Relaxed structures: R-3m RbNdS2(10-11) on I-42d CuInS2(110)

4 cells of RbNdS2(10-11) on 3 of CuInS2(110), with [01-1-1] along [1-10]; the film is strained by +3.0% and −3.2% in the plane and +0.2% along its normal. The learned potential PET-MAD placed the film on the substrate, for up to three pairs of terminations. DFT then relaxed up to 6 Å on each side of the interface, with the rest of the substrate held and the rest of the film rigid, and the same atoms of each slab alone.

The interface (36 Cu, 36 In, 24 Nd, 24 Rb and 120 S atoms), relaxed in r2SCAN+rVV10:
240
Lattice="4.4591 6.3681 0 -15.8712 6.3681 0 0 0 60.48" pbc="T T F"
S -5.731 3.769 7.839
S 1.046 3.769 7.839
S -8.048 10.137 7.839
S -1.075 0.843 7.963
S -10.17 7.211 7.963
S -3.393 7.211 7.963
Cu -0.854 2.984 8.639
In -12.204 5.997 8.571
In -5.427 5.997 8.571
In 1.35 5.997 8.571
Cu -9.948 9.352 8.639
Cu -3.172 9.352 8.639
Cu -4.719 3.312 9.821
Cu 2.058 3.312 9.821
Cu -7.037 9.68 9.821
S -9.212 3.916 9.908
S -2.435 3.916 9.908
S -11.529 10.284 9.908
In -15.804 6.399 9.988
In -9.027 6.399 9.988
In -2.251 6.399 9.988
S -13.542 7.344 10.128
S -6.765 7.344 10.128
S 0.012 7.344 10.128
S -5.639 4.064 11.813
S 1.138 4.064 11.813
S -7.957 10.432 11.813
In -1.183 3.179 11.923
Cu -12.465 6.367 11.923
Cu -5.688 6.367 11.923
Cu 1.089 6.367 11.923
In -10.278 9.547 11.923
In -3.501 9.547 11.923
S -1.186 0.704 12.048
S -10.28 7.072 12.048
S -3.504 7.072 12.048
S -13.684 7.072 13.759
S -6.908 7.072 13.759
S -0.131 7.072 13.759
Cu 0 0 13.872
In -4.547 3.184 13.872
In 2.229 3.184 13.872
Cu -9.095 6.368 13.872
Cu -2.318 6.368 13.872
In -6.865 9.552 13.872
S -9.008 4.072 13.985
S -2.231 4.072 13.985
S -11.325 10.441 13.985
S -1.072 0.888 15.703
S -10.167 7.256 15.703
S -3.39 7.256 15.703
Cu -7.936 3.184 15.816
Cu -1.159 3.184 15.816
In -12.483 6.368 15.816
In -5.706 6.368 15.816
In 1.071 6.368 15.816
Cu -10.253 9.552 15.816
S -5.749 3.888 15.929
S 1.028 3.888 15.929
S -8.066 10.256 15.929
S -9.137 3.888 17.646
S -2.36 3.888 17.646
S -11.455 10.256 17.646
In 0 0 17.759
Cu -4.547 3.184 17.759
Cu 2.229 3.184 17.759
In -9.095 6.368 17.759
In -2.318 6.368 17.759
Cu -6.865 9.552 17.759
S -13.555 7.256 17.872
S -6.778 7.256 17.872
S -0.001 7.256 17.872
S -5.619 4.072 19.59
S 1.157 4.072 19.59
S -7.937 10.441 19.59
In -7.936 3.184 19.703
In -1.159 3.184 19.703
Cu -12.483 6.368 19.703
Cu -5.706 6.368 19.703
Cu 1.071 6.368 19.703
In -10.253 9.552 19.703
S -1.202 0.704 19.816
S -10.296 7.072 19.816
S -3.519 7.072 19.816
S -13.684 7.072 21.533
S -6.908 7.072 21.533
S -0.131 7.072 21.533
Cu 0 0 21.646
In -4.547 3.184 21.646
In 2.229 3.184 21.646
Cu -9.095 6.368 21.646
Cu -2.318 6.368 21.646
In -6.865 9.552 21.646
S -9.008 4.072 21.759
S -2.231 4.072 21.759
S -11.325 10.441 21.759
S -1.072 0.888 23.477
S -10.167 7.256 23.477
S -3.39 7.256 23.477
Cu -7.936 3.184 23.59
Cu -1.159 3.184 23.59
In -12.483 6.368 23.59
In -5.706 6.368 23.59
In 1.071 6.368 23.59
Cu -10.253 9.552 23.59
S -5.749 3.888 23.703
S 1.028 3.888 23.703
S -8.066 10.256 23.703
S -9.147 3.924 25.406
S -2.349 3.862 25.391
S -11.471 10.231 25.423
Cu -4.521 3.134 25.514
In -2.269 6.317 25.456
In -11.42 12.722 25.545
Cu 2.178 3.262 25.623
In -9.173 6.409 25.599
S -13.566 7.31 25.608
S -6.82 7.259 25.627
Cu -6.881 9.581 25.611
S 0.001 7.225 25.685
In -1.071 3.214 27.43
In -7.723 3.285 27.363
S -5.466 4.16 27.351
Cu -12.422 6.5 27.447
Cu -5.638 6.462 27.449
S -3.46 7.172 27.443
S -8.068 10.521 27.371
S -1.491 0.743 27.457
S 1.201 4.11 27.528
In -10.393 9.553 27.569
Cu 0.705 6.39 27.815
S -10.225 7.065 27.775
In -6.368 9.066 28.366
Cu -11.339 12.357 28.548
Cu -1.951 6.296 28.825
S -13.879 6.844 29.149
S -8.967 3.955 29.388
S -2.272 4.15 29.373
S -6.621 6.96 29.445
Cu -8.789 6.274 29.489
In -4.648 3.438 29.616
S -11.517 10.407 29.609
In -13.787 9.195 29.663
S -0.256 7.298 29.769
Rb -1.656 0.988 30.808
Rb -11.689 5.32 30.807
S 0.263 3.559 31.29
S -4.551 4.769 31.689
S -8.777 6.522 31.807
S -12.457 8.17 32.003
Nd -1.676 5.646 32.186
Nd -5.99 7.119 32.381
Nd -9.886 8.826 32.681
Nd 2.317 4.064 32.992
S -3.26 7.775 33.26
S -7.182 9.534 33.394
S 0.808 6.446 33.502
S -11.029 11.328 33.591
Rb -4.973 3.023 34.244
Rb -8.789 4.471 34.157
Rb -0.855 1.576 34.311
Rb -12.741 6.242 34.428
S -2.104 4.62 34.927
S -6.163 6.189 35.088
S -10.096 7.831 35.247
S 1.798 3.013 35.389
Nd -3.548 6.907 35.977
Nd 0.381 5.417 36.128
Nd -7.481 8.531 36.089
Nd -11.421 10.181 36.206
S 3.025 6.106 37.066
S -0.942 7.698 37.066
S -4.91 9.29 37.066
S -8.878 10.882 37.066
Rb -2.688 2.836 37.906
Rb -6.656 4.428 37.906
Rb -10.624 6.02 37.906
Rb -14.592 7.612 37.906
S 0.023 4.343 38.748
S -3.945 5.935 38.748
S -7.913 7.527 38.748
S -11.881 9.119 38.748
Nd 2.608 5.091 39.706
Nd -1.36 6.683 39.706
Nd -5.328 8.275 39.706
Nd -9.296 9.867 39.706
S 1.224 7.429 40.664
S -2.744 9.021 40.664
S -6.712 10.613 40.664
S -10.68 12.205 40.664
Rb -0.522 2.567 41.504
Rb -4.49 4.16 41.504
Rb -8.458 5.752 41.504
Rb -12.425 7.344 41.504
S 2.189 4.074 42.345
S -1.779 5.666 42.345
S -5.747 7.258 42.345
S -9.714 8.85 42.345
Nd 0.806 6.414 43.304
Nd -3.162 8.006 43.304
Nd -7.13 9.598 43.304
Nd -11.097 11.19 43.304
S -1.069 0.792 44.262
S -5.037 2.385 44.262
S -9.005 3.977 44.262
S -12.973 5.569 44.262
Rb -2.324 3.891 45.102
Rb -6.292 5.483 45.102
Rb -10.259 7.075 45.102
Rb -14.227 8.667 45.102
S 0.387 5.397 45.943
S -3.581 6.989 45.943
S -7.548 8.581 45.943
S -11.516 10.173 45.943
Nd 2.993 6.153 46.947
Nd -4.943 9.337 46.947
Nd -0.991 7.73 46.961
Nd -8.927 10.915 46.961
S -2.833 2.228 47.866
S -6.785 3.803 47.888
S -10.768 5.412 47.866
S -14.72 6.987 47.888
Rb -0.049 3.715 48.825
Rb -7.985 6.899 48.825
Rb -4.103 5.337 48.908
Rb -12.039 8.521 48.908
S 2.686 5.218 49.651
S -1.34 6.763 49.703
S -5.249 8.402 49.651
S -9.275 9.947 49.703
Nd -3.139 1.284 50.472
Nd -7.112 2.968 50.545
Nd -11.075 4.469 50.472
Nd -15.048 6.152 50.545
S -0.654 1.921 51.527
S -8.589 5.105 51.527
S -4.571 3.379 51.6
S -12.506 6.563 51.6
Rb -1.831 4.756 52.498
Rb -9.767 7.94 52.498

The strained slab of R-3m RbNdS2(10-11) alone (24 Nd, 24 Rb and 48 S atoms), relaxed in r2SCAN+rVV10:
96
Lattice="4.4591 6.3681 0 -15.8712 6.3681 0 0 0 35.84" pbc="T T F"
Rb -3.112 2.119 7.009
Rb -11.048 5.303 7.009
S -0.378 3.488 7.948
S -8.313 6.672 7.948
S -4.29 4.966 8.002
S -12.225 8.15 8.002
Nd 2.154 3.863 9.037
Nd -5.782 7.047 9.037
Nd -1.822 5.543 9.105
Nd -9.758 8.727 9.105
S 0.832 6.436 9.816
S -7.104 9.62 9.816
S -3.193 7.973 9.88
S -11.128 11.157 9.88
Rb -0.852 1.473 10.567
Rb -4.913 3.108 10.646
Rb -8.788 4.657 10.567
Rb -12.849 6.292 10.646
S 1.818 3.034 11.62
S -2.129 4.614 11.644
S -6.118 6.218 11.62
S -10.065 7.798 11.644
Nd 0.481 5.45 12.52
Nd -3.502 7.029 12.529
Nd -7.454 8.634 12.52
Nd -11.438 10.213 12.529
S 3.064 6.168 13.482
S -0.904 7.76 13.482
S -4.872 9.352 13.482
S -8.839 10.944 13.482
Rb -2.65 2.898 14.322
Rb -6.617 4.49 14.322
Rb -10.585 6.082 14.322
Rb -14.553 7.675 14.322
S 0.062 4.405 15.163
S -3.906 5.997 15.163
S -7.874 7.589 15.163
S -11.842 9.181 15.163
Nd 2.646 5.153 16.121
Nd -1.321 6.745 16.121
Nd -5.289 8.337 16.121
Nd -9.257 9.929 16.121
S 1.262 7.492 17.079
S -2.705 9.084 17.079
S -6.673 10.676 17.079
S -10.641 12.268 17.079
Rb -0.483 2.63 17.919
Rb -4.451 4.222 17.919
Rb -8.419 5.814 17.919
Rb -12.387 7.406 17.919
S 2.228 4.136 18.761
S -1.74 5.728 18.761
S -5.708 7.32 18.761
S -9.676 8.912 18.761
Nd 0.845 6.476 19.719
Nd -3.123 8.068 19.719
Nd -7.091 9.66 19.719
Nd -11.059 11.252 19.719
S -1.031 0.855 20.677
S -4.998 2.447 20.677
S -8.966 4.039 20.677
S -12.934 5.631 20.677
Rb -2.285 3.953 21.517
Rb -6.253 5.545 21.517
Rb -10.221 7.137 21.517
Rb -14.188 8.729 21.517
S 0.426 5.46 22.358
S -3.542 7.052 22.358
S -7.51 8.644 22.358
S -11.477 10.236 22.358
Nd 3.032 6.215 23.363
Nd -0.953 7.793 23.376
Nd -4.904 9.399 23.363
Nd -8.888 10.977 23.376
S -2.794 2.29 24.281
S -6.746 3.865 24.303
S -10.73 5.474 24.281
S -14.681 7.049 24.303
Rb -0.011 3.777 25.24
Rb -7.946 6.961 25.24
Rb -4.064 5.399 25.323
Rb -12 8.583 25.323
S 2.725 5.28 26.066
S -1.301 6.825 26.118
S -5.211 8.464 26.066
S -9.236 10.009 26.118
Nd -3.1 1.347 26.887
Nd -11.036 4.531 26.887
Nd -7.074 3.031 26.96
Nd -15.009 6.215 26.96
S -0.615 1.984 27.943
S -8.551 5.168 27.943
S -4.532 3.442 28.016
S -12.468 6.625 28.016
Rb -1.793 4.818 28.913
Rb -9.728 8.002 28.913
